Crystal record: SrMoF6 (R-3)

The starting structure is a guess, made by putting other elements into another crystal's structure, and relaxing or resizing it with learned potentials.

VASP relaxed the cell in r2SCAN, with PBE PAW potentials (F, Sr_sv, Mo_sv), a 520 eV cutoff, Gaussian smearing of 0.1 eV. A copy was also relaxed with the machine-learned potential CHGNet 0.3.0.

Computing times, on virtual CPUs of a shared Intel Xeon server
Method | k-points | One run
r2SCAN (VASP) | 8×8×8 | 5.8 min on 16 CPUs
CHGNet 0.3.0 | n/a | under 1 s on 1 CPU
One run is the wall time to compute the 8-atom cell from scratch, at fixed geometry with those k-points, plus any analysis of its bands, orbitals and charges, which differs between methods.

r2SCAN often misses the gap of magnetic compounds like this one. The density of states is a broadened average over interpolated bands, and can be 20% or more from the value at the Fermi level itself. The spins were started parallel, and another order may lie lower.

Property | Method and value
Formation energy (eV/atom) | r2SCAN gives −3.269
Spin moment per atom (μB) | r2SCAN gives 0.25
Volume per atom (Å³) | r2SCAN gives 20.77, CHGNet 0.3.0 gives 20.81
Bulk modulus (GPa) | CHGNet 0.3.0 gives 16
Density of states at E_F (states/eV per atom) | r2SCAN gives 0.98

It has no band gap in r2SCAN, and the states at the Fermi level are mainly Mo d and F p. r2SCAN in the program GPAW has no result, as its relaxation didn't settle in 14 steps. The hybrid HSE06 in the program VASP has no result, as it failed a test of convergence.

At 0 K, CHGNet 0.3.0 finds it unstable, with imaginary vibration in a supercell of 64 atoms (down to 37i cm⁻¹).

{"space_group": "R-3 (No. 148, hexagonal axes)", "abc_angstrom": [6.164, 6.164, 15.146], "angles": [90, 90, 120], "sites": [["F", "18f", 0.207, 0.3678, 0.0919], ["Sr", "3a", 0, 0, 0], ["Mo", "3b", 0, 0, 0.5]]}